Relaxed structures: R3m NiS(11-20) on Pmn21 TaIrTe4(001)

8 cells of NiS(11-20) on 3 of TaIrTe4(001), with [1-10-1] along [100]; the film is strained by +4.6% and +0.6% in the plane and −1.5% along its normal. The learned potential PET-MAD placed the film on the substrate, for up to three pairs of terminations. DFT then relaxed up to 6 Å on each side of the interface, with the rest of the substrate held and the rest of the film rigid, and the same atoms of each slab alone.

The interface (12 Ir, 72 Ni, 72 S, 12 Ta and 48 Te atoms), relaxed in r2SCAN+rVV10:
216
Lattice="-11.4514 0 0 -3.8171 -12.5387 0 0 0 40.32" pbc="T T F"
Te -13.358 -10.31 7.201
Te -9.541 -10.31 7.201
Te -5.724 -10.31 7.201
Te -9.545 -3.87 7.217
Te -5.728 -3.87 7.217
Te -1.911 -3.87 7.217
Te -11.449 -7.126 7.659
Te -7.632 -7.126 7.659
Te -3.815 -7.126 7.659
Te -11.451 -0.829 7.782
Te -7.634 -0.829 7.782
Te -3.817 -0.829 7.782
Ir -11.454 -3.202 9.038
Ir -7.636 -3.202 9.038
Ir -3.819 -3.202 9.038
Ta -11.449 -9.689 9.086
Ta -7.631 -9.689 9.086
Ta -3.814 -9.689 9.086
Ir -13.358 -12.13 9.187
Ir -9.541 -12.13 9.187
Ir -5.724 -12.13 9.187
Ta -9.537 -5.644 9.187
Ta -5.72 -5.644 9.187
Ta -1.903 -5.644 9.187
Te -9.546 -1.971 10.408
Te -5.728 -1.971 10.408
Te -1.911 -1.971 10.408
Te -13.358 -8.204 10.591
Te -9.541 -8.204 10.591
Te -5.724 -8.204 10.591
Te -11.449 -11.502 11.015
Te -7.632 -11.502 11.015
Te -3.815 -11.502 11.015
Te -11.447 -5.001 11.065
Te -7.63 -5.001 11.065
Te -3.812 -5.001 11.065
Te -11.467 -2.229 13.836
Te -7.648 -2.248 13.796
Te -3.808 -2.203 13.844
Te -11.466 -8.739 13.902
Te -7.627 -8.726 13.915
Te -3.825 -8.721 13.935
Te -9.541 -5.472 14.349
Te -5.724 -5.482 14.382
Te -1.934 -5.452 14.383
Te -13.385 -11.726 14.468
Te -9.525 -11.739 14.461
Te -5.739 -11.728 14.51
Ir -13.365 -9.352 15.745
Ir -9.547 -9.361 15.713
Ta -9.545 -2.882 15.708
Ta -5.743 -2.873 15.692
Ir -5.734 -9.344 15.756
Ta -11.465 -6.939 15.839
Ta -1.908 -2.853 15.751
Ir -7.637 -0.451 15.784
Ir -11.463 -0.446 15.848
Ta -7.634 -6.952 15.874
Ta -3.818 -6.965 15.909
Ir -3.825 -0.435 15.876
Te -11.448 -10.612 17.115
Te -7.648 -10.585 17.139
Te -3.825 -10.602 17.136
Te -11.449 -4.349 17.249
Te -3.834 -4.348 17.206
Te -7.643 -4.34 17.263
Te -9.51 -1.064 17.622
Te -5.786 -1.11 17.641
Te -9.569 -7.564 17.708
Te -1.907 -1.067 17.716
Te -13.335 -7.561 17.775
Te -5.742 -7.576 17.801
S -14.376 -12.077 20.419
S -8.604 -12.044 20.417
S -3.468 -9.014 20.449
S -9.604 -5.804 20.373
S -3.896 -5.802 20.377
S -10.104 -2.683 20.386
S -4.343 -2.661 20.354
S -9.157 -9.03 20.496
Ni -2.297 -7.157 21.006
Ni -8.458 -4 20.957
Ni -2.766 -4.007 21.041
Ni -3.196 -0.868 20.998
Ni -13.252 -10.279 21.064
Ni -7.48 -10.269 21.096
Ni -8.038 -7.159 21.09
Ni -8.966 -0.883 21.082
S -11.716 -11.629 21.704
S -5.973 -11.64 21.729
S -12.219 -8.493 21.718
S -12.695 -5.373 21.686
S -6.968 -5.365 21.681
S -7.426 -2.236 21.7
S -1.705 -2.238 21.711
S -6.48 -8.472 21.763
Ni -9.595 -11.218 22.216
Ni -3.877 -11.221 22.214
Ni -4.364 -8.104 22.239
Ni -10.571 -4.969 22.183
Ni -4.848 -5.014 22.208
Ni -11.042 -1.881 22.218
Ni -5.306 -1.844 22.181
Ni -10.114 -8.139 22.254
Ni -13.107 -12.053 23.293
Ni -7.372 -12.147 23.282
Ni -13.604 -8.9 23.306
Ni -7.883 -8.897 23.321
Ni -2.617 -5.837 23.281
Ni -8.36 -5.738 23.288
Ni -8.806 -2.739 23.277
Ni -3.109 -2.622 23.293
S -9.779 -9.691 23.714
S -4.053 -9.682 23.704
S -10.259 -6.541 23.679
S -4.536 -6.55 23.699
S -10.738 -3.437 23.686
S -5.009 -3.427 23.665
S -11.201 -0.293 23.672
S -5.497 -0.292 23.67
S -12.205 -11.803 25.188
S -6.481 -11.81 25.18
S -12.678 -8.664 25.191
S -6.954 -8.668 25.199
S -7.434 -5.528 25.183
S -1.708 -5.54 25.178
S -7.91 -2.407 25.177
S -2.186 -2.399 25.185
Ni -10.823 -9.921 25.545
Ni -5.097 -9.921 25.545
Ni -11.3 -6.786 25.545
Ni -5.574 -6.786 25.545
Ni -11.777 -3.651 25.545
Ni -6.052 -3.651 25.545
Ni -6.529 -0.517 25.545
Ni -0.803 -0.517 25.545
S -9.464 -11.216 26.777
S -3.738 -11.216 26.777
Ni -12.993 -10.271 26.775
Ni -7.267 -10.271 26.775
S -9.941 -8.082 26.777
S -4.215 -8.082 26.777
Ni -13.47 -7.136 26.775
Ni -7.744 -7.136 26.775
S -10.418 -4.947 26.777
S -4.692 -4.947 26.777
Ni -8.222 -4.002 26.775
Ni -2.496 -4.002 26.775
S -10.895 -1.812 26.777
S -5.17 -1.812 26.777
Ni -8.699 -0.867 26.775
Ni -2.973 -0.867 26.775
Ni -10.823 -9.92 28.01
Ni -5.097 -9.92 28.01
Ni -11.3 -6.785 28.01
Ni -5.574 -6.785 28.01
Ni -11.777 -3.65 28.01
Ni -6.051 -3.65 28.01
Ni -6.528 -0.515 28.01
Ni -0.803 -0.515 28.01
S -12.242 -11.682 28.343
S -6.516 -11.682 28.343
S -12.719 -8.547 28.343
S -6.994 -8.547 28.343
S -7.471 -5.412 28.343
S -1.745 -5.412 28.343
S -7.948 -2.278 28.343
S -2.222 -2.278 28.343
S -9.645 -10.023 29.881
S -3.919 -10.023 29.881
S -10.122 -6.888 29.881
S -4.396 -6.888 29.881
S -10.599 -3.753 29.881
S -4.873 -3.753 29.881
S -11.076 -0.619 29.881
S -5.35 -0.619 29.881
Ni -13.498 -11.488 30.097
Ni -7.773 -11.488 30.097
Ni -13.976 -8.353 30.097
Ni -8.25 -8.353 30.097
Ni -8.727 -5.219 30.097
Ni -3.001 -5.219 30.097
Ni -9.204 -2.084 30.097
Ni -3.478 -2.084 30.097
Ni -9.838 -11.607 31.388
Ni -4.113 -11.607 31.388
Ni -10.315 -8.472 31.388
Ni -4.59 -8.472 31.388
Ni -10.793 -5.337 31.388
Ni -5.067 -5.337 31.388
Ni -11.27 -2.203 31.388
Ni -5.544 -2.203 31.388
S -11.991 -11.831 31.706
S -6.265 -11.831 31.706
S -12.468 -8.696 31.706
S -6.742 -8.696 31.706
S -12.945 -5.561 31.706
S -7.219 -5.561 31.706
S -7.696 -2.426 31.706
S -1.971 -2.426 31.706
Ni -13.459 -10.446 32.489
Ni -7.733 -10.446 32.489
Ni -8.21 -7.311 32.489
Ni -2.485 -7.311 32.489
Ni -8.688 -4.177 32.489
Ni -2.962 -4.177 32.489
Ni -9.165 -1.042 32.489
Ni -3.439 -1.042 32.489
S -14.522 -12.217 33.234
S -8.797 -12.217 33.234
S -9.274 -9.082 33.234
S -3.548 -9.082 33.234
S -9.751 -5.947 33.234
S -4.025 -5.947 33.234
S -10.228 -2.813 33.234
S -4.503 -2.813 33.234

The strained slab of R3m NiS(11-20) alone (72 Ni and 72 S atoms), relaxed in r2SCAN+rVV10:
144
Lattice="-11.4514 0 0 -3.8171 -12.5387 0 0 0 25.92" pbc="T T F"
S -14.402 -12.068 6.529
S -8.677 -12.067 6.528
S -9.154 -8.933 6.529
S -3.429 -8.933 6.528
S -9.632 -5.799 6.528
S -3.905 -5.798 6.529
S -10.108 -2.663 6.529
S -4.383 -2.664 6.529
Ni -13.301 -10.267 7.219
Ni -7.575 -10.267 7.22
Ni -8.053 -7.133 7.22
Ni -2.326 -7.133 7.218
Ni -8.529 -3.998 7.217
Ni -2.804 -3.998 7.221
Ni -9.007 -0.863 7.221
Ni -3.28 -0.863 7.217
S -11.77 -11.625 7.883
S -6.045 -11.626 7.883
S -12.247 -8.491 7.882
S -6.521 -8.491 7.883
S -12.724 -5.357 7.883
S -6.998 -5.356 7.882
S -7.476 -2.223 7.883
S -1.75 -2.221 7.882
Ni -9.64 -11.296 8.368
Ni -3.915 -11.295 8.368
Ni -10.118 -8.161 8.368
Ni -4.392 -8.161 8.368
Ni -10.595 -5.026 8.367
Ni -4.868 -5.026 8.368
Ni -11.071 -1.892 8.368
Ni -5.346 -1.891 8.367
Ni -13.153 -12.073 9.464
Ni -7.425 -12.084 9.464
Ni -13.629 -8.943 9.464
Ni -7.904 -8.941 9.464
Ni -8.381 -5.805 9.464
Ni -2.654 -5.812 9.464
Ni -8.857 -2.68 9.464
Ni -3.133 -2.667 9.464
S -9.811 -9.731 9.84
S -4.086 -9.731 9.84
S -10.288 -6.596 9.84
S -4.564 -6.597 9.84
S -10.767 -3.462 9.84
S -5.039 -3.461 9.84
S -11.242 -0.326 9.84
S -5.518 -0.328 9.84
S -12.232 -11.832 11.351
S -6.507 -11.832 11.35
S -12.709 -8.697 11.35
S -6.984 -8.697 11.351
S -7.461 -5.562 11.351
S -1.735 -5.563 11.35
S -7.938 -2.428 11.35
S -2.212 -2.427 11.351
Ni -10.85 -9.954 11.707
Ni -5.124 -9.954 11.707
Ni -11.327 -6.819 11.707
Ni -5.601 -6.819 11.707
Ni -11.804 -3.684 11.707
Ni -6.078 -3.684 11.707
Ni -6.556 -0.549 11.707
Ni -0.83 -0.549 11.707
S -9.491 -11.249 12.94
S -3.765 -11.249 12.94
Ni -13.02 -10.304 12.938
Ni -7.294 -10.304 12.938
S -9.968 -8.115 12.94
S -4.242 -8.115 12.94
Ni -13.497 -7.169 12.938
Ni -7.771 -7.169 12.938
S -10.445 -4.98 12.94
S -4.719 -4.98 12.94
Ni -8.248 -4.034 12.938
Ni -2.523 -4.034 12.938
S -10.922 -1.845 12.94
S -5.196 -1.845 12.94
Ni -8.726 -0.9 12.938
Ni -3 -0.9 12.938
Ni -10.85 -9.952 14.172
Ni -5.124 -9.952 14.172
Ni -11.327 -6.818 14.172
Ni -5.601 -6.818 14.172
Ni -11.804 -3.683 14.172
Ni -6.078 -3.683 14.172
Ni -6.555 -0.548 14.172
Ni -0.83 -0.548 14.172
S -12.269 -11.715 14.506
S -6.543 -11.715 14.506
S -12.746 -8.58 14.506
S -7.021 -8.58 14.506
S -7.498 -5.445 14.506
S -1.772 -5.445 14.506
S -7.975 -2.311 14.506
S -2.249 -2.311 14.506
S -9.671 -10.056 16.044
S -3.946 -10.056 16.044
S -10.148 -6.921 16.044
S -4.423 -6.921 16.044
S -10.626 -3.786 16.044
S -4.9 -3.786 16.044
S -11.103 -0.651 16.044
S -5.377 -0.651 16.044
Ni -13.525 -11.521 16.26
Ni -7.8 -11.521 16.26
Ni -14.002 -8.386 16.26
Ni -8.277 -8.386 16.26
Ni -8.754 -5.251 16.26
Ni -3.028 -5.251 16.26
Ni -9.231 -2.117 16.26
Ni -3.505 -2.117 16.26
Ni -9.865 -11.639 17.551
Ni -4.14 -11.639 17.551
Ni -10.342 -8.505 17.551
Ni -4.617 -8.505 17.551
Ni -10.82 -5.37 17.551
Ni -5.094 -5.37 17.551
Ni -11.297 -2.235 17.551
Ni -5.571 -2.235 17.551
S -12.018 -11.863 17.869
S -6.292 -11.863 17.869
S -12.495 -8.729 17.869
S -6.769 -8.729 17.869
S -12.972 -5.594 17.869
S -7.246 -5.594 17.869
S -7.723 -2.459 17.869
S -1.997 -2.459 17.869
Ni -13.486 -10.479 18.651
Ni -7.76 -10.479 18.651
Ni -8.237 -7.344 18.651
Ni -2.512 -7.344 18.651
Ni -8.714 -4.21 18.651
Ni -2.989 -4.21 18.651
Ni -9.192 -1.075 18.651
Ni -3.466 -1.075 18.651
S -14.549 -12.249 19.397
S -8.824 -12.249 19.397
S -9.301 -9.115 19.397
S -3.575 -9.115 19.397
S -9.778 -5.98 19.397
S -4.052 -5.98 19.397
S -10.255 -2.845 19.397
S -4.529 -2.845 19.397

The interface (12 Ir, 72 Ni, 72 S, 12 Ta and 48 Te atoms), relaxed in r2SCAN+rVV10:
216
Lattice="-11.4514 0 0 -3.8171 -12.5387 0 0 0 40.32" pbc="T T F"
Te -13.358 -10.31 7.291
Te -9.541 -10.31 7.291
Te -5.724 -10.31 7.291
Te -9.545 -3.87 7.307
Te -5.728 -3.87 7.307
Te -1.911 -3.87 7.307
Te -11.449 -7.126 7.749
Te -7.632 -7.126 7.749
Te -3.815 -7.126 7.749
Te -11.451 -0.829 7.871
Te -7.634 -0.829 7.871
Te -3.817 -0.829 7.871
Ir -11.454 -3.202 9.128
Ir -7.636 -3.202 9.128
Ir -3.819 -3.202 9.128
Ta -11.449 -9.689 9.176
Ta -7.631 -9.689 9.176
Ta -3.814 -9.689 9.176
Ir -13.358 -12.13 9.276
Ir -9.541 -12.13 9.276
Ir -5.724 -12.13 9.276
Ta -9.537 -5.644 9.277
Ta -5.72 -5.644 9.277
Ta -1.903 -5.644 9.277
Te -9.546 -1.971 10.497
Te -5.728 -1.971 10.497
Te -1.911 -1.971 10.497
Te -13.358 -8.204 10.681
Te -9.541 -8.204 10.681
Te -5.724 -8.204 10.681
Te -11.449 -11.502 11.105
Te -7.632 -11.502 11.105
Te -3.815 -11.502 11.105
Te -11.447 -5.001 11.154
Te -7.63 -5.001 11.154
Te -3.812 -5.001 11.154
Te -11.437 -2.201 13.877
Te -7.61 -2.176 13.928
Te -3.818 -2.207 13.888
Te -11.429 -8.697 14.02
Te -7.626 -8.709 14.015
Te -3.809 -8.724 13.989
Te -1.874 -5.473 14.422
Te -5.724 -5.427 14.448
Te -9.537 -5.445 14.468
Te -13.333 -11.72 14.571
Te -9.554 -11.695 14.592
Te -5.717 -11.706 14.552
Ta -1.903 -2.889 15.744
Ir -13.35 -9.341 15.813
Ir -5.71 -9.334 15.828
Ta -9.545 -2.843 15.778
Ta -5.693 -2.841 15.809
Ir -9.529 -9.316 15.853
Ta -3.796 -6.909 15.914
Ir -11.44 -0.428 15.899
Ir -3.814 -0.424 15.903
Ta -11.42 -6.936 15.993
Ta -7.632 -6.928 15.966
Ir -7.625 -0.414 15.97
Te -11.446 -10.565 17.22
Te -7.616 -10.589 17.213
Te -3.804 -10.588 17.212
Te -11.44 -4.33 17.319
Te -7.629 -4.319 17.276
Te -3.789 -4.329 17.356
Te -1.897 -1.119 17.67
Te -13.376 -7.554 17.818
Te -5.69 -7.501 17.802
Te -9.574 -1.103 17.762
Te -5.682 -1.067 17.774
Te -9.505 -7.553 17.913
S -11.867 -11.905 20.293
S -6.197 -11.929 20.341
S -12.839 -5.662 20.289
S -7.075 -5.659 20.3
S -7.351 -2.49 20.48
S -12.024 -8.777 20.585
S -6.434 -8.801 20.611
S -1.588 -2.504 20.556
Ni -8.225 -7.533 21.02
Ni -2.991 -4.338 20.956
Ni -9.168 -1.288 21.012
Ni -13.425 -10.584 21.097
Ni -7.756 -10.602 21.115
Ni -8.679 -4.326 21.056
Ni -2.416 -7.581 21.209
Ni -3.4 -1.312 21.172
Ni -11.046 -10.368 21.691
Ni -5.382 -10.353 21.702
Ni -5.953 -6.879 21.699
Ni -11.63 -6.804 21.675
Ni -12.069 -4.09 21.676
Ni -6.345 -4.027 21.656
Ni -6.923 -0.582 21.677
Ni -1.141 -0.565 21.68
S -8.693 -12.461 21.939
S -14.366 -12.431 21.929
S -3.897 -6.175 21.898
S -9.598 -6.142 21.939
S -9.162 -9.293 22.014
S -3.446 -9.348 21.99
S -10.123 -3.056 21.96
S -4.392 -3.091 21.977
S -12.459 -7.21 23.646
S -7.227 -4.123 23.649
S -11.985 -10.408 23.666
S -6.287 -10.403 23.672
S -6.745 -7.225 23.671
S -1.523 -4.139 23.653
S -7.719 -0.971 23.653
S -1.955 -0.946 23.655
Ni -13.436 -12.361 23.984
Ni -7.71 -12.365 23.977
Ni -13.899 -9.24 23.982
Ni -8.175 -9.222 24.003
Ni -8.659 -6.078 23.983
Ni -2.933 -6.085 23.967
Ni -9.13 -2.95 23.972
Ni -3.417 -2.975 23.985
S -3.825 -7.928 25.137
S -10.515 -1.661 25.142
S -4.786 -1.663 25.142
Ni -11.259 -11.88 25.209
Ni -5.53 -11.864 25.204
S -14.805 -11.062 25.166
S -9.079 -11.066 25.166
Ni -11.734 -8.728 25.174
Ni -6.004 -8.727 25.186
S -9.558 -7.917 25.154
Ni -12.21 -5.588 25.202
Ni -6.483 -5.592 25.203
S -10.031 -4.783 25.163
S -4.31 -4.798 25.159
Ni -6.962 -2.459 25.179
Ni -1.243 -2.469 25.175
Ni -13.44 -12.259 26.434
Ni -7.714 -12.259 26.434
Ni -13.917 -9.125 26.434
Ni -8.191 -9.125 26.434
Ni -8.668 -5.99 26.434
Ni -2.942 -5.99 26.434
Ni -9.145 -2.855 26.434
Ni -3.42 -2.855 26.434
S -12.02 -10.497 26.767
S -6.294 -10.497 26.767
S -12.497 -7.362 26.767
S -6.771 -7.362 26.767
S -7.248 -4.228 26.767
S -1.523 -4.228 26.767
S -7.726 -1.093 26.767
S -2 -1.093 26.767
S -14.644 -12.062 28.296
S -8.918 -12.062 28.296
S -9.396 -8.927 28.296
S -3.67 -8.927 28.296
S -9.873 -5.792 28.296
S -4.147 -5.792 28.296
S -10.35 -2.658 28.296
S -4.624 -2.658 28.296
Ni -10.797 -10.721 28.64
Ni -5.071 -10.721 28.64
Ni -11.274 -7.587 28.64
Ni -5.548 -7.587 28.64
Ni -11.751 -4.452 28.64
Ni -6.025 -4.452 28.64
Ni -6.503 -1.317 28.64
Ni -0.777 -1.317 28.64
Ni -14.377 -10.297 29.879
Ni -8.651 -10.297 29.879
S -12.168 -9.479 29.86
S -6.442 -9.479 29.86
Ni -9.128 -7.162 29.879
Ni -3.402 -7.162 29.879
S -12.645 -6.344 29.86
S -6.919 -6.344 29.86
Ni -9.605 -4.028 29.879
Ni -3.88 -4.028 29.879
S -7.397 -3.209 29.86
S -1.671 -3.209 29.86
Ni -10.082 -0.893 29.879
Ni -4.357 -0.893 29.879
S -7.874 -0.075 29.86
S -2.148 -0.075 29.86
Ni -10.794 -10.724 31.129
Ni -5.068 -10.724 31.129
Ni -11.271 -7.589 31.129
Ni -5.545 -7.589 31.129
Ni -11.748 -4.454 31.129
Ni -6.022 -4.454 31.129
Ni -6.5 -1.32 31.129
Ni -0.774 -1.32 31.129
S -14.638 -11.954 31.445
S -8.912 -11.954 31.445
S -9.389 -8.819 31.445
S -3.663 -8.819 31.445
S -9.866 -5.685 31.445
S -4.141 -5.685 31.445
S -10.343 -2.55 31.445
S -4.618 -2.55 31.445
Ni -13.271 -9.462 32.444
Ni -7.545 -9.462 32.444
Ni -8.022 -6.328 32.444
Ni -2.297 -6.328 32.444
Ni -8.499 -3.193 32.444
Ni -2.774 -3.193 32.444
Ni -8.977 -0.058 32.444
Ni -3.251 -0.058 32.444
S -11.808 -10.839 33.1
S -6.082 -10.839 33.1
S -12.285 -7.705 33.1
S -6.559 -7.705 33.1
S -12.762 -4.57 33.1
S -7.036 -4.57 33.1
S -7.513 -1.435 33.1
S -1.788 -1.435 33.1

The strained slab of R3m NiS(11-20) alone (72 Ni and 72 S atoms), relaxed in r2SCAN+rVV10:
144
Lattice="-11.4514 0 0 -3.8171 -12.5387 0 0 0 25.92" pbc="T T F"
S -12.45 -8.789 6.531
S -6.725 -8.788 6.53
S -7.678 -2.519 6.53
S -1.953 -2.519 6.531
S -11.636 -11.873 6.817
S -5.909 -11.872 6.818
S -12.59 -5.603 6.817
S -6.862 -5.603 6.817
Ni -8.234 -7.423 7.368
Ni -2.508 -7.423 7.37
Ni -9.189 -1.155 7.368
Ni -3.463 -1.153 7.37
Ni -13.434 -10.677 7.467
Ni -7.708 -10.678 7.466
Ni -8.661 -4.41 7.466
Ni -2.936 -4.408 7.467
Ni -11.197 -9.889 7.935
Ni -5.473 -9.888 7.935
Ni -11.596 -7.21 7.912
Ni -5.87 -7.211 7.912
Ni -12.152 -3.619 7.935
Ni -6.426 -3.619 7.935
Ni -6.825 -0.941 7.912
Ni -1.098 -0.941 7.912
S -9.157 -9.261 8.217
S -3.432 -9.261 8.217
S -10.111 -2.993 8.216
S -4.386 -2.991 8.217
S -14.456 -12.442 8.274
S -8.732 -12.441 8.274
S -9.685 -6.173 8.275
S -3.96 -6.172 8.275
S -11.989 -10.314 9.919
S -6.263 -10.314 9.919
S -12.502 -7.24 9.917
S -6.777 -7.241 9.917
S -7.217 -4.044 9.919
S -1.491 -4.044 9.919
S -7.731 -0.971 9.917
S -2.005 -0.971 9.916
Ni -13.448 -12.34 10.259
Ni -7.722 -12.34 10.259
Ni -13.92 -9.188 10.257
Ni -8.194 -9.187 10.257
Ni -8.676 -6.071 10.259
Ni -2.951 -6.071 10.259
Ni -9.148 -2.918 10.257
Ni -3.423 -2.918 10.257
Ni -11.273 -11.832 11.438
Ni -5.547 -11.832 11.438
S -9.091 -11.026 11.419
S -3.366 -11.026 11.419
S -9.569 -7.891 11.445
S -3.843 -7.891 11.445
Ni -12.227 -5.562 11.438
Ni -6.501 -5.563 11.438
S -10.045 -4.756 11.419
S -4.32 -4.757 11.419
S -10.523 -1.622 11.445
S -4.797 -1.622 11.445
Ni -11.741 -8.693 11.473
Ni -6.016 -8.693 11.473
Ni -6.97 -2.424 11.473
Ni -1.244 -2.424 11.473
Ni -13.452 -12.227 12.706
Ni -7.726 -12.227 12.706
Ni -13.929 -9.093 12.706
Ni -8.203 -9.093 12.706
Ni -8.68 -5.958 12.706
Ni -2.954 -5.958 12.706
Ni -9.157 -2.823 12.706
Ni -3.432 -2.823 12.706
S -12.032 -10.465 13.039
S -6.306 -10.465 13.039
S -12.509 -7.33 13.039
S -6.783 -7.33 13.039
S -7.261 -4.196 13.039
S -1.535 -4.196 13.039
S -7.738 -1.061 13.039
S -2.012 -1.061 13.039
S -14.656 -12.03 14.568
S -8.931 -12.03 14.568
S -9.408 -8.895 14.568
S -3.682 -8.895 14.568
S -9.885 -5.76 14.568
S -4.159 -5.76 14.568
S -10.362 -2.626 14.568
S -4.636 -2.626 14.568
Ni -10.809 -10.689 14.912
Ni -5.083 -10.689 14.912
Ni -11.286 -7.555 14.912
Ni -5.561 -7.555 14.912
Ni -11.763 -4.42 14.912
Ni -6.038 -4.42 14.912
Ni -6.515 -1.285 14.912
Ni -0.789 -1.285 14.912
S -12.18 -9.447 16.132
S -6.454 -9.447 16.132
S -12.657 -6.312 16.132
S -6.932 -6.312 16.132
S -7.409 -3.177 16.132
S -1.683 -3.177 16.132
S -7.886 -0.043 16.132
S -2.16 -0.043 16.132
Ni -14.389 -10.265 16.151
Ni -8.663 -10.265 16.151
Ni -9.14 -7.13 16.151
Ni -3.415 -7.13 16.151
Ni -9.617 -3.996 16.151
Ni -3.892 -3.996 16.151
Ni -10.095 -0.861 16.151
Ni -4.369 -0.861 16.151
Ni -10.806 -10.692 17.401
Ni -5.08 -10.692 17.401
Ni -11.283 -7.557 17.401
Ni -5.557 -7.557 17.401
Ni -11.76 -4.422 17.401
Ni -6.034 -4.422 17.401
Ni -6.512 -1.288 17.401
Ni -0.786 -1.288 17.401
S -14.65 -11.922 17.716
S -8.924 -11.922 17.716
S -9.401 -8.787 17.716
S -3.675 -8.787 17.716
S -9.878 -5.653 17.716
S -4.153 -5.653 17.716
S -10.355 -2.518 17.716
S -4.63 -2.518 17.716
Ni -13.283 -9.43 18.716
Ni -7.557 -9.43 18.716
Ni -8.034 -6.296 18.716
Ni -2.309 -6.296 18.716
Ni -8.511 -3.161 18.716
Ni -2.786 -3.161 18.716
Ni -8.989 -0.026 18.716
Ni -3.263 -0.026 18.716
S -11.82 -10.807 19.372
S -6.094 -10.807 19.372
S -12.297 -7.673 19.372
S -6.571 -7.673 19.372
S -12.774 -4.538 19.372
S -7.048 -4.538 19.372
S -7.526 -1.403 19.372
S -1.8 -1.403 19.372
